Relaxed structures from a DFT study of these cases:
- a single Au adatom on bare monoclinic HfO2(-111)
- a 2-atom Au cluster on bare monoclinic HfO2(-111)
- a 3-atom Au cluster on bare monoclinic HfO2(-111)
- a 4-atom Au cluster on bare monoclinic HfO2(-111)
- a 5-atom Au cluster on bare monoclinic HfO2(-111)
- a 6-atom Au cluster on bare monoclinic HfO2(-111)

They can include metastable forms and reference structures, such as a clean host or a free molecule. Learned potentials proposed many of the starting structures, and made any amorphous part.

A slab (Au6Hf36O72), relaxed in r2SCAN+rVV10 with the first 36 atoms held:
114
Lattice="11.8704 0 0 -4.9449 11.0328 0 0 0 27.3" pbc="T T F"
O 7.924 3.174 2
O 2.319 6.852 2
O -3.286 10.529 2
O 10.59 0.416 2.448
O 4.985 4.093 2.448
O -0.62 7.771 2.448
O 4.385 0.5 2.553
O -1.22 4.177 2.553
O 5.045 7.855 2.553
O 8.164 0.628 2.949
Hf 9.442 2.306 2.904
O 2.559 4.306 2.949
Hf 3.837 5.984 2.904
O -3.046 7.983 2.949
Hf -1.768 9.662 2.904
O 1.771 1.988 3.136
O 8.036 5.665 3.136
O 2.431 9.343 3.136
Hf 3.79 2.556 3.16
Hf -1.815 6.234 3.16
Hf 4.451 9.911 3.16
Hf 6.25 0.095 3.445
Hf 0.579 0.316 3.425
Hf 0.645 3.772 3.445
Hf 6.844 3.994 3.425
Hf 6.91 7.45 3.445
Hf 1.239 7.671 3.425
O 5.826 2.098 3.943
O 0.221 5.776 3.943
O 6.486 9.454 3.943
O -0.571 2.208 4.154
O 5.695 5.886 4.154
O 0.09 9.564 4.154
O 8.513 3.06 4.492
O 2.908 6.738 4.492
O -2.697 10.416 4.492
O 3.735 2.924 5.138
O -1.859 6.591 5.116
O 4.406 10.272 5.124
O 6.639 0.187 5.495
O 1.046 3.853 5.502
O 7.298 7.538 5.487
O 0.236 0.279 5.733
O 6.49 3.95 5.735
O 0.885 7.619 5.74
Hf 5.465 2.041 6.047
Hf -0.096 5.694 6.042
Hf 6.143 9.379 6.027
O 4.204 0.432 6.144
O -1.393 4.105 6.148
O 4.861 7.795 6.17
Hf -0.283 2.256 6.27
Hf 5.977 5.936 6.274
Hf 0.383 9.603 6.271
Hf 8.54 3.54 6.478
Hf 2.918 7.203 6.506
Hf -2.667 10.903 6.485
O 9.653 1.683 6.588
O 4.061 5.364 6.609
O -1.545 9.029 6.61
Hf 8.373 0.1 6.726
Hf -2.829 7.444 6.71
Hf 2.779 3.788 6.79
O 8.029 5.52 7.03
O 2.44 9.201 7.021
O 1.761 1.849 7.075
O 7.228 1.931 7.267
O 1.636 5.595 7.29
O -3.985 9.282 7.258
O -1.168 6.471 7.608
O 5.184 10.245 7.633
O 4.482 2.848 7.675
O 0.474 10.232 8.249
O -0.242 2.791 8.278
O 6.096 6.567 8.254
O 8.868 3.603 8.601
O 3.253 7.303 8.646
O -2.358 10.922 8.58
O 8.044 0.035 8.813
O -3.146 7.385 8.815
O 2.421 3.727 8.894
O 0.799 7.543 9.129
Hf 7.743 5.459 9.229
Hf 1.457 1.783 9.268
Hf 7.606 2.022 9.323
Hf 2.125 9.14 9.251
Hf -3.576 9.37 9.305
O 6.481 3.836 9.357
Hf 2.032 5.741 9.471
O 0.252 0.156 9.553
Hf -1.113 6.944 9.556
Hf 5.163 10.644 9.587
Hf 4.49 3.261 9.687
Hf -1.216 3.534 9.841
Hf 5.079 7.224 9.826
Hf -0.514 10.849 9.838
O 0.096 5.206 9.86
O 4.103 5.313 9.945
O 6.421 8.878 9.904
O 5.762 1.504 9.964
O 3.292 1.597 10.221
O 9.494 1.646 10.19
O -1.694 8.991 10.185
O 4 9.114 10.241
O -2.336 5.377 10.283
O 0.271 2.551 10.793
O 6.669 6.302 10.774
O 0.99 9.889 10.782
Au 1.655 8.034 11.813
Au 1.832 3.273 12.008
Au 6.64 4.757 12.145
Au 2.601 5.77 12.326
Au 4.246 3.618 12.772
Au 6.612 2.644 13.531

A slab (Au6Hf36O72), relaxed in r2SCAN+rVV10 with the first 36 atoms held:
114
Lattice="11.8704 0 0 -4.9449 11.0328 0 0 0 27.3" pbc="T T F"
O 7.924 3.174 2
O 2.319 6.852 2
O -3.286 10.529 2
O 10.59 0.416 2.448
O 4.985 4.093 2.448
O -0.62 7.771 2.448
O 4.385 0.5 2.553
O -1.22 4.177 2.553
O 5.045 7.855 2.553
O 8.164 0.628 2.949
Hf 9.442 2.306 2.904
O 2.559 4.306 2.949
Hf 3.837 5.984 2.904
O -3.046 7.983 2.949
Hf -1.768 9.662 2.904
O 1.771 1.988 3.136
O 8.036 5.665 3.136
O 2.431 9.343 3.136
Hf 3.79 2.556 3.16
Hf -1.815 6.234 3.16
Hf 4.451 9.911 3.16
Hf 6.25 0.095 3.445
Hf 0.579 0.316 3.425
Hf 0.645 3.772 3.445
Hf 6.844 3.994 3.425
Hf 6.91 7.45 3.445
Hf 1.239 7.671 3.425
O 5.826 2.098 3.943
O 0.221 5.776 3.943
O 6.486 9.454 3.943
O -0.571 2.208 4.154
O 5.695 5.886 4.154
O 0.09 9.564 4.154
O 8.513 3.06 4.492
O 2.908 6.738 4.492
O -2.697 10.416 4.492
O 3.74 2.9 5.125
O -1.872 6.586 5.141
O 4.404 10.259 5.116
O 6.632 0.187 5.492
O 1.03 3.862 5.497
O 7.31 7.525 5.506
O 0.228 0.262 5.741
O 6.502 3.951 5.726
O 0.883 7.625 5.737
Hf 5.483 2.025 6.028
Hf -0.136 5.717 6.048
Hf 6.165 9.373 6.04
O 4.207 0.438 6.196
O -1.395 4.106 6.168
O 4.88 7.781 6.181
Hf -0.284 2.245 6.273
Hf 5.981 5.924 6.271
Hf 0.373 9.612 6.294
Hf 8.545 3.54 6.486
Hf 2.932 7.218 6.479
Hf -2.676 10.873 6.509
O 9.656 1.677 6.6
O 4.035 5.357 6.559
O -1.552 9.032 6.592
Hf 8.373 0.084 6.712
Hf 2.767 3.777 6.722
Hf -2.821 7.447 6.786
O 1.771 1.839 7.028
O 2.427 9.195 7.025
O 8.03 5.512 7.075
O 7.224 1.933 7.269
O 1.613 5.61 7.273
O -3.964 9.267 7.29
O 4.53 2.914 7.625
O 5.109 10.192 7.59
O -1.102 6.532 7.685
O -0.211 2.823 8.275
O 5.991 6.365 8.287
O 0.448 10.152 8.287
O 8.856 3.567 8.607
O 3.235 7.247 8.598
O -2.369 10.971 8.66
O 8.055 0.018 8.811
O 2.426 3.699 8.802
O -3.194 7.362 8.877
O 0.14 0.148 9.231
Hf 1.463 1.76 9.238
Hf 7.622 2.005 9.319
Hf 7.724 5.441 9.287
Hf 1.985 5.676 9.328
Hf 2.101 9.128 9.272
Hf -3.594 9.386 9.422
Hf 4.494 3.282 9.583
O 6.517 3.821 9.613
O 0.891 7.471 9.571
Hf 5.12 10.588 9.55
Hf -1.124 6.92 9.709
O 6.308 8.832 9.679
Hf 5.021 7.178 9.821
O 5.732 1.515 9.87
Hf -1.19 3.453 9.867
Hf -0.514 10.883 9.929
O 0.132 5.117 9.953
O -1.57 8.965 9.965
O 9.49 1.619 10.21
O 3.309 1.774 10.226
O 3.867 5.302 10.21
O -2.343 5.281 10.309
O 3.93 9.024 10.293
O 0.313 2.435 10.809
O 6.566 6.266 10.8
O 1.13 9.987 10.757
Au 0.942 0.611 11.889
Au 7.647 7.737 11.878
Au 0.021 9.069 12.537
Au -1.633 7.06 12.63
Au -2.692 9.598 12.643
Au 3.943 0.557 12.803

A slab (Au6Hf36O72), relaxed in r2SCAN+rVV10 with the first 36 atoms held:
114
Lattice="11.8704 0 0 -4.9449 11.0328 0 0 0 27.3" pbc="T T F"
O 7.924 3.174 2
O 2.319 6.852 2
O -3.286 10.529 2
O 10.59 0.416 2.448
O 4.985 4.093 2.448
O -0.62 7.771 2.448
O 4.385 0.5 2.553
O -1.22 4.177 2.553
O 5.045 7.855 2.553
O 8.164 0.628 2.949
Hf 9.442 2.306 2.904
O 2.559 4.306 2.949
Hf 3.837 5.984 2.904
O -3.046 7.983 2.949
Hf -1.768 9.662 2.904
O 1.771 1.988 3.136
O 8.036 5.665 3.136
O 2.431 9.343 3.136
Hf 3.79 2.556 3.16
Hf -1.815 6.234 3.16
Hf 4.451 9.911 3.16
Hf 6.25 0.095 3.445
Hf 0.579 0.316 3.425
Hf 0.645 3.772 3.445
Hf 6.844 3.994 3.425
Hf 6.91 7.45 3.445
Hf 1.239 7.671 3.425
O 5.826 2.098 3.943
O 0.221 5.776 3.943
O 6.486 9.454 3.943
O -0.571 2.208 4.154
O 5.695 5.886 4.154
O 0.09 9.564 4.154
O 8.513 3.06 4.492
O 2.908 6.738 4.492
O -2.697 10.416 4.492
O 3.733 2.906 5.141
O -1.862 6.579 5.117
O 4.399 10.251 5.126
O 6.635 0.183 5.498
O 1.043 3.847 5.506
O 7.291 7.541 5.492
O 0.236 0.272 5.726
O 6.488 3.947 5.737
O 0.887 7.616 5.741
Hf 5.469 2.039 6.047
Hf -0.1 5.695 6.04
Hf 6.143 9.38 6.028
O 4.211 0.428 6.173
O -1.385 4.103 6.188
O 4.868 7.792 6.201
Hf -0.284 2.245 6.271
Hf 5.978 5.933 6.293
Hf 0.376 9.6 6.273
Hf 8.536 3.539 6.479
Hf 2.929 7.193 6.51
Hf -2.666 10.893 6.486
O 9.638 1.678 6.555
O 4.052 5.353 6.591
O -1.556 9.032 6.594
Hf 8.371 0.098 6.723
Hf -2.837 7.439 6.713
Hf 2.783 3.769 6.785
O 8.032 5.517 7.026
O 2.43 9.191 7.032
O 1.765 1.833 7.073
O 7.217 1.932 7.274
O 1.639 5.589 7.292
O -3.987 9.286 7.27
O -1.151 6.524 7.591
O 5.19 10.271 7.625
O 4.503 2.857 7.683
O -0.278 2.671 8.289
O 6.048 6.463 8.289
O 0.444 10.162 8.279
O 8.838 3.566 8.598
O -2.359 10.921 8.606
O 3.229 7.288 8.662
O 8.028 0.018 8.802
O -3.157 7.37 8.811
O 2.409 3.679 8.876
Hf 2.12 9.112 9.244
Hf 1.456 1.758 9.286
Hf 7.589 1.996 9.329
Hf 7.7 5.448 9.278
O 0.802 7.495 9.276
Hf -3.59 9.357 9.321
Hf 2.009 5.701 9.428
O 0.252 0.136 9.621
O 6.496 3.791 9.582
Hf -1.151 6.903 9.553
Hf 5.153 10.633 9.582
Hf 4.477 3.238 9.707
O 0.036 5.142 9.665
Hf -1.247 3.494 9.821
O 5.731 1.438 9.942
Hf 5.091 7.196 9.929
O 6.388 8.865 9.862
Hf -0.533 10.807 9.869
O 4.032 5.284 9.974
O 9.468 1.62 10.212
O -1.723 8.972 10.213
O 3.968 9.126 10.228
O 3.261 1.602 10.311
O -2.338 5.343 10.297
O 0.297 2.579 10.798
O 6.732 6.313 10.757
O 0.977 9.809 10.815
Au 1.371 4.051 11.875
Au 1.616 8.023 11.929
Au 3.988 3.426 12.63
Au 5.596 5.492 12.599
Au 2.872 5.927 12.651
Au 4.509 7.969 12.811

A slab (Au6Hf36O72), relaxed in r2SCAN+rVV10 with the first 36 atoms held:
114
Lattice="11.8704 0 0 -4.9449 11.0328 0 0 0 27.3" pbc="T T F"
O 7.924 3.174 2
O 2.319 6.852 2
O -3.286 10.529 2
O 10.59 0.416 2.448
O 4.985 4.093 2.448
O -0.62 7.771 2.448
O 4.385 0.5 2.553
O -1.22 4.177 2.553
O 5.045 7.855 2.553
O 8.164 0.628 2.949
Hf 9.442 2.306 2.904
O 2.559 4.306 2.949
Hf 3.837 5.984 2.904
O -3.046 7.983 2.949
Hf -1.768 9.662 2.904
O 1.771 1.988 3.136
O 8.036 5.665 3.136
O 2.431 9.343 3.136
Hf 3.79 2.556 3.16
Hf -1.815 6.234 3.16
Hf 4.451 9.911 3.16
Hf 6.25 0.095 3.445
Hf 0.579 0.316 3.425
Hf 0.645 3.772 3.445
Hf 6.844 3.994 3.425
Hf 6.91 7.45 3.445
Hf 1.239 7.671 3.425
O 5.826 2.098 3.943
O 0.221 5.776 3.943
O 6.486 9.454 3.943
O -0.571 2.208 4.154
O 5.695 5.886 4.154
O 0.09 9.564 4.154
O 8.513 3.06 4.492
O 2.908 6.738 4.492
O -2.697 10.416 4.492
O 3.747 2.917 5.124
O -1.87 6.602 5.138
O 4.408 10.268 5.117
O 6.637 0.183 5.489
O 1.033 3.864 5.495
O 7.31 7.53 5.504
O 0.227 0.264 5.739
O 6.503 3.957 5.731
O 0.887 7.628 5.734
Hf 5.482 2.025 6.028
Hf -0.14 5.719 6.048
Hf 6.169 9.373 6.044
O -1.399 4.108 6.147
O 4.201 0.44 6.169
O 4.873 7.782 6.152
Hf -0.279 2.249 6.271
Hf 5.981 5.935 6.272
Hf 0.371 9.614 6.275
Hf 8.544 3.546 6.485
Hf 2.935 7.215 6.48
Hf -2.686 10.879 6.507
O 9.664 1.674 6.61
O 4.048 5.361 6.589
O -1.544 9.042 6.609
Hf 8.381 0.088 6.71
Hf 2.767 3.777 6.726
Hf -2.827 7.463 6.789
O 1.78 1.846 7.023
O 2.424 9.197 7.032
O 8.025 5.526 7.077
O 7.225 1.927 7.26
O 1.624 5.609 7.266
O -3.969 9.273 7.293
O 4.523 2.892 7.633
O 5.099 10.153 7.608
O -1.132 6.52 7.67
O -0.186 2.872 8.25
O 6.024 6.467 8.281
O 0.491 10.247 8.255
O 8.853 3.565 8.581
O 3.263 7.277 8.605
O -2.352 10.981 8.645
O 8.064 0.028 8.816
O 2.439 3.715 8.814
O -3.182 7.403 8.897
O 0.141 0.184 9.14
Hf 2.136 9.139 9.23
Hf 1.464 1.787 9.252
Hf 7.632 2.014 9.308
Hf 7.723 5.46 9.27
Hf 1.998 5.701 9.328
O 0.869 7.514 9.335
O 6.515 3.833 9.546
Hf -3.573 9.421 9.472
Hf 4.502 3.291 9.588
Hf 5.153 10.62 9.558
Hf -1.117 6.94 9.684
Hf -1.177 3.49 9.838
Hf 5.05 7.21 9.845
Hf -0.527 10.902 9.828
O 5.761 1.522 9.91
O 0.15 5.178 9.947
O 6.362 8.882 9.862
O -1.504 8.992 9.953
O 9.515 1.634 10.19
O 3.34 1.758 10.239
O -2.316 5.273 10.225
O 3.892 5.32 10.192
O 3.931 9.053 10.283
O 0.331 2.533 10.784
O 6.538 6.227 10.797
O 1.063 9.979 10.777
Au 1.006 0.675 11.824
Au 8.09 6.949 12.027
Au 1.047 8.391 12.102
Au -2.997 9.441 12.341
Au -1.353 7.277 12.754
Au 1.02 6.189 13.338

A slab (Au6Hf36O72), relaxed in r2SCAN+rVV10 with the first 36 atoms held:
114
Lattice="11.8704 0 0 -4.9449 11.0328 0 0 0 27.3" pbc="T T F"
O 7.924 3.174 2
O 2.319 6.852 2
O -3.286 10.529 2
O 10.59 0.416 2.448
O 4.985 4.093 2.448
O -0.62 7.771 2.448
O 4.385 0.5 2.553
O -1.22 4.177 2.553
O 5.045 7.855 2.553
O 8.164 0.628 2.949
Hf 9.442 2.306 2.904
O 2.559 4.306 2.949
Hf 3.837 5.984 2.904
O -3.046 7.983 2.949
Hf -1.768 9.662 2.904
O 1.771 1.988 3.136
O 8.036 5.665 3.136
O 2.431 9.343 3.136
Hf 3.79 2.556 3.16
Hf -1.815 6.234 3.16
Hf 4.451 9.911 3.16
Hf 6.25 0.095 3.445
Hf 0.579 0.316 3.425
Hf 0.645 3.772 3.445
Hf 6.844 3.994 3.425
Hf 6.91 7.45 3.445
Hf 1.239 7.671 3.425
O 5.826 2.098 3.943
O 0.221 5.776 3.943
O 6.486 9.454 3.943
O -0.571 2.208 4.154
O 5.695 5.886 4.154
O 0.09 9.564 4.154
O 8.513 3.06 4.492
O 2.908 6.738 4.492
O -2.697 10.416 4.492
O 3.733 2.905 5.142
O -1.861 6.577 5.122
O 4.398 10.252 5.126
O 6.634 0.184 5.499
O 1.043 3.851 5.505
O 7.295 7.538 5.493
O 0.233 0.268 5.728
O 6.488 3.947 5.737
O 0.888 7.618 5.74
Hf -0.102 5.694 6.039
Hf 6.143 9.377 6.029
Hf 5.469 2.04 6.05
O 4.211 0.429 6.183
O -1.387 4.105 6.183
O 4.867 7.79 6.193
Hf -0.288 2.245 6.264
Hf 5.981 5.932 6.29
Hf 0.374 9.6 6.27
Hf 8.536 3.543 6.489
Hf 2.93 7.196 6.506
Hf -2.667 10.885 6.485
O 9.64 1.677 6.559
O 4.047 5.355 6.586
O -1.558 9.027 6.585
Hf 8.373 0.099 6.724
Hf -2.836 7.431 6.723
Hf 2.783 3.773 6.781
O 8.032 5.518 7.03
O 2.428 9.192 7.034
O 1.762 1.832 7.061
O 7.216 1.933 7.275
O 1.629 5.593 7.294
O -3.987 9.276 7.27
O -1.125 6.529 7.612
O 5.181 10.258 7.626
O 4.505 2.87 7.689
O -0.272 2.701 8.279
O 6.039 6.462 8.281
O 0.434 10.131 8.281
O 8.843 3.561 8.605
O -2.36 10.915 8.599
O 3.212 7.289 8.651
O 8.028 0.019 8.803
O -3.152 7.367 8.819
O 2.411 3.68 8.868
Hf 2.124 9.113 9.242
Hf 1.439 1.75 9.251
Hf 7.593 2.003 9.331
Hf 7.682 5.463 9.308
Hf -3.591 9.351 9.322
Hf 2.019 5.697 9.421
O 0.818 7.498 9.408
O 0.243 0.131 9.574
O 6.493 3.792 9.602
Hf -1.143 6.891 9.576
Hf 5.15 10.627 9.586
Hf 4.472 3.241 9.711
Hf -1.226 3.489 9.839
O 0.062 5.133 9.751
O 5.714 1.455 9.915
Hf 5.1 7.183 9.931
O 6.391 8.873 9.877
Hf -0.53 10.81 9.868
O 4.029 5.29 9.99
O 9.469 1.614 10.218
O -1.716 8.97 10.222
O 3.972 9.115 10.241
O 3.251 1.587 10.301
O -2.339 5.341 10.309
O 0.301 2.549 10.783
O 6.693 6.324 10.75
O 1.014 9.9 10.811
Au 2.015 3.227 11.933
Au 1.916 8.361 12.074
Au 1.847 5.775 12.326
Au 4.205 4.224 12.791
Au 4.108 7.121 12.849
Au 6.222 5.756 13.406

A slab (Au6Hf36O72), relaxed in r2SCAN+rVV10 with the first 36 atoms held:
114
Lattice="11.8704 0 0 -4.9449 11.0328 0 0 0 27.3" pbc="T T F"
O 7.924 3.174 2
O 2.319 6.852 2
O -3.286 10.529 2
O 10.59 0.416 2.448
O 4.985 4.093 2.448
O -0.62 7.771 2.448
O 4.385 0.5 2.553
O -1.22 4.177 2.553
O 5.045 7.855 2.553
O 8.164 0.628 2.949
Hf 9.442 2.306 2.904
O 2.559 4.306 2.949
Hf 3.837 5.984 2.904
O -3.046 7.983 2.949
Hf -1.768 9.662 2.904
O 1.771 1.988 3.136
O 8.036 5.665 3.136
O 2.431 9.343 3.136
Hf 3.79 2.556 3.16
Hf -1.815 6.234 3.16
Hf 4.451 9.911 3.16
Hf 6.25 0.095 3.445
Hf 0.579 0.316 3.425
Hf 0.645 3.772 3.445
Hf 6.844 3.994 3.425
Hf 6.91 7.45 3.445
Hf 1.239 7.671 3.425
O 5.826 2.098 3.943
O 0.221 5.776 3.943
O 6.486 9.454 3.943
O -0.571 2.208 4.154
O 5.695 5.886 4.154
O 0.09 9.564 4.154
O 8.513 3.06 4.492
O 2.908 6.738 4.492
O -2.697 10.416 4.492
O 3.724 2.901 5.137
O -1.874 6.549 5.127
O 4.404 10.271 5.123
O 6.636 0.174 5.496
O 1.043 3.856 5.507
O 7.292 7.524 5.495
O 0.245 0.291 5.744
O 6.493 3.946 5.735
O 0.887 7.609 5.736
Hf 5.489 2.028 6.04
Hf -0.105 5.687 6.038
Hf 6.142 9.384 6.021
O 4.222 0.421 6.205
O -1.396 4.109 6.203
O 4.876 7.79 6.187
Hf -0.27 2.269 6.304
Hf 5.965 5.921 6.285
Hf 0.367 9.587 6.257
Hf 8.534 3.518 6.51
Hf 2.927 7.2 6.484
O -1.586 9.017 6.523
Hf -2.671 10.904 6.494
O 9.672 1.679 6.602
O 4.033 5.356 6.554
Hf 8.374 0.107 6.727
Hf -2.84 7.439 6.711
Hf 2.79 3.768 6.799
O 2.434 9.198 7.026
O 1.775 1.862 7.124
O 8 5.502 7.073
O 7.247 1.923 7.271
O 1.613 5.588 7.315
O -4.008 9.277 7.258
O 4.494 2.867 7.611
O -1.107 6.561 7.622
O 5.177 10.233 7.63
O -0.209 2.841 8.314
O 5.937 6.378 8.329
O 0.366 9.931 8.274
O 3.255 7.271 8.574
O -2.347 10.825 8.566
O 8.812 3.552 8.664
O 8.032 0 8.805
O -3.219 7.372 8.793
O 2.612 3.792 9
Hf 2.122 9.103 9.236
Hf 7.644 5.414 9.264
Hf -3.618 9.344 9.305
Hf 1.39 1.818 9.377
Hf 7.646 1.964 9.419
Hf 1.954 5.764 9.441
O 5.658 1.282 9.501
O 6.45 3.726 9.513
O 0.846 7.518 9.512
O 0.253 0.138 9.558
Hf -1.166 6.937 9.572
Hf 5.15 10.616 9.582
Hf 4.537 2.943 9.654
Hf -0.603 10.708 9.825
Hf -1.197 3.521 9.949
Hf 5.017 7.261 9.915
O 6.368 8.864 9.918
O 0.077 5.222 9.962
O 9.642 1.564 10.065
O -2.361 5.424 10.189
O -1.77 8.922 10.249
O 3.247 1.476 10.309
O 3.928 9.095 10.291
O 0.365 2.635 10.804
O 3.431 6.156 10.794
O 6.564 6.256 10.803
O 0.993 9.854 10.785
Au 7.02 0.3 11.881
Au 4.241 4.523 11.877
Au 7.44 4.808 12.238
Au 5.717 2.582 12.485
Au 8.431 2.288 12.568
Au -1.859 4.319 12.858

A slab (Au6Hf36O72), relaxed in PBEsol with the first 36 atoms held:
114
Lattice="11.8704 0 0 -4.9449 11.0328 0 0 0 27.3" pbc="T T F"
O 7.924 3.174 2
O 2.319 6.852 2
O -3.286 10.529 2
O 10.59 0.416 2.448
O 4.985 4.093 2.448
O -0.62 7.771 2.448
O 4.385 0.5 2.553
O -1.22 4.177 2.553
O 5.045 7.855 2.553
O 8.164 0.628 2.949
Hf 9.442 2.306 2.904
O 2.559 4.306 2.949
Hf 3.837 5.984 2.904
O -3.046 7.983 2.949
Hf -1.768 9.662 2.904
O 1.771 1.988 3.136
O 8.036 5.665 3.136
O 2.431 9.343 3.136
Hf 3.79 2.556 3.16
Hf -1.815 6.234 3.16
Hf 4.451 9.911 3.16
Hf 6.25 0.095 3.445
Hf 0.579 0.316 3.425
Hf 0.645 3.772 3.445
Hf 6.844 3.994 3.425
Hf 6.91 7.45 3.445
Hf 1.239 7.671 3.425
O 5.826 2.098 3.943
O 0.221 5.776 3.943
O 6.486 9.454 3.943
O -0.571 2.208 4.154
O 5.695 5.886 4.154
O 0.09 9.564 4.154
O 8.513 3.06 4.492
O 2.908 6.738 4.492
O -2.697 10.416 4.492
O 3.737 2.893 5.125
O -1.875 6.58 5.141
O 4.402 10.253 5.116
O 6.628 0.186 5.491
O 1.027 3.862 5.496
O 7.306 7.525 5.505
O 0.228 0.259 5.737
O 6.503 3.948 5.722
O 0.885 7.623 5.734
Hf 5.479 2.019 6.021
Hf -0.141 5.713 6.041
Hf 6.164 9.367 6.034
O 4.205 0.433 6.202
O -1.397 4.102 6.173
O 4.876 7.778 6.183
Hf -0.282 2.245 6.269
Hf 5.983 5.924 6.268
Hf 0.374 9.614 6.294
Hf 8.539 3.535 6.485
Hf 2.926 7.214 6.478
Hf -2.683 10.865 6.512
O 9.654 1.677 6.593
O 4.034 5.357 6.557
O -1.553 9.031 6.585
Hf 8.374 0.085 6.713
Hf 2.766 3.776 6.724
Hf -2.821 7.451 6.79
O 1.766 1.834 7.029
O 2.422 9.194 7.027
O 8.024 5.51 7.074
O 7.224 1.929 7.265
O 1.612 5.606 7.27
O -3.967 9.263 7.29
O 4.528 2.915 7.616
O 5.111 10.197 7.585
O -1.102 6.536 7.678
O -0.215 2.81 8.274
O 5.989 6.368 8.283
O 0.443 10.144 8.291
O 8.851 3.567 8.606
O 3.228 7.244 8.598
O -2.377 10.964 8.664
O 8.05 0.013 8.808
O 2.421 3.69 8.799
O -3.197 7.356 8.873
Hf 1.459 1.749 9.237
O 0.137 0.135 9.251
Hf 7.621 2.002 9.313
Hf 7.723 5.435 9.28
Hf 1.984 5.67 9.322
Hf 2.094 9.118 9.268
Hf -3.597 9.381 9.44
Hf 5.111 10.581 9.544
Hf 4.494 3.277 9.57
O 6.514 3.814 9.6
O 0.89 7.462 9.581
Hf -1.129 6.912 9.703
O 6.3 8.824 9.676
Hf 5.017 7.172 9.817
O 5.732 1.513 9.875
Hf -1.194 3.447 9.861
O 0.129 5.112 9.947
Hf -0.518 10.876 9.935
O -1.568 8.957 9.951
O 9.487 1.614 10.199
O 3.314 1.767 10.214
O 3.864 5.293 10.197
O -2.34 5.276 10.299
O 3.926 9.019 10.283
O 0.309 2.441 10.81
O 6.548 6.234 10.796
O 1.133 9.987 10.759
Au 7.634 7.694 11.841
Au 0.96 0.665 11.887
Au -0.034 9.188 12.519
Au -1.643 7.125 12.631
Au -2.753 9.589 12.601
Au 3.792 0.609 12.797

A slab (Au6Hf36O72), relaxed in rev-vdW-DF2 with the first 36 atoms held:
114
Lattice="11.8704 0 0 -4.9449 11.0328 0 0 0 27.3" pbc="T T F"
O 7.924 3.174 2
O 2.319 6.852 2
O -3.286 10.529 2
O 10.59 0.416 2.448
O 4.985 4.093 2.448
O -0.62 7.771 2.448
O 4.385 0.5 2.553
O -1.22 4.177 2.553
O 5.045 7.855 2.553
O 8.164 0.628 2.949
Hf 9.442 2.306 2.904
O 2.559 4.306 2.949
Hf 3.837 5.984 2.904
O -3.046 7.983 2.949
Hf -1.768 9.662 2.904
O 1.771 1.988 3.136
O 8.036 5.665 3.136
O 2.431 9.343 3.136
Hf 3.79 2.556 3.16
Hf -1.815 6.234 3.16
Hf 4.451 9.911 3.16
Hf 6.25 0.095 3.445
Hf 0.579 0.316 3.425
Hf 0.645 3.772 3.445
Hf 6.844 3.994 3.425
Hf 6.91 7.45 3.445
Hf 1.239 7.671 3.425
O 5.826 2.098 3.943
O 0.221 5.776 3.943
O 6.486 9.454 3.943
O -0.571 2.208 4.154
O 5.695 5.886 4.154
O 0.09 9.564 4.154
O 8.513 3.06 4.492
O 2.908 6.738 4.492
O -2.697 10.416 4.492
O 3.734 2.898 5.14
O 4.399 10.258 5.13
O -1.877 6.584 5.156
O 6.634 0.189 5.505
O 1.033 3.864 5.51
O 7.312 7.527 5.519
O 6.5 3.947 5.743
O 0.226 0.258 5.759
O 0.88 7.621 5.755
Hf 5.48 2.024 6.043
Hf -0.139 5.715 6.064
Hf 6.162 9.37 6.055
O 4.202 0.434 6.219
O -1.401 4.103 6.187
O 4.874 7.777 6.2
Hf -0.281 2.248 6.294
Hf 5.982 5.926 6.293
Hf 0.375 9.614 6.317
Hf 8.537 3.531 6.506
Hf 2.923 7.209 6.501
Hf -2.684 10.864 6.531
O 9.655 1.672 6.619
O 4.033 5.352 6.578
O -1.554 9.026 6.613
Hf 8.372 0.077 6.742
Hf 2.765 3.769 6.754
Hf -2.823 7.44 6.816
O 1.767 1.833 7.061
O 8.025 5.508 7.106
O 2.42 9.191 7.055
O 7.216 1.925 7.305
O 1.606 5.599 7.312
O -3.973 9.258 7.327
O 5.109 10.181 7.627
O 4.532 2.904 7.665
O -1.101 6.523 7.723
O -0.221 2.817 8.314
O 5.98 6.358 8.328
O 0.433 10.139 8.333
O 8.853 3.563 8.64
O 3.234 7.242 8.633
O -2.367 10.96 8.697
O 2.424 3.687 8.848
O 8.05 0.009 8.853
O -3.193 7.357 8.921
O 0.133 0.141 9.279
Hf 1.458 1.75 9.288
Hf 7.718 5.435 9.332
Hf 2.091 9.119 9.322
Hf 7.617 2 9.368
Hf 1.983 5.669 9.379
Hf -3.598 9.379 9.475
Hf 4.485 3.267 9.637
O 0.884 7.462 9.63
Hf 5.11 10.578 9.602
O 6.509 3.816 9.674
O 6.305 8.823 9.736
Hf -1.133 6.907 9.762
O 5.727 1.504 9.928
Hf -1.197 3.443 9.921
Hf 5.017 7.168 9.883
O 0.13 5.106 10.015
Hf -0.52 10.865 9.996
O -1.582 8.958 10.058
O 9.478 1.611 10.274
O 3.298 1.755 10.299
O 3.859 5.295 10.279
O -2.351 5.27 10.369
O 3.924 9.011 10.359
O 1.124 9.971 10.822
O 0.309 2.425 10.869
O 6.578 6.268 10.863
Au 0.916 0.594 11.974
Au 7.663 7.734 11.975
Au -1.59 7.044 12.737
Au 0.036 9.116 12.71
Au -2.685 9.607 12.793
Au 3.963 0.601 12.947
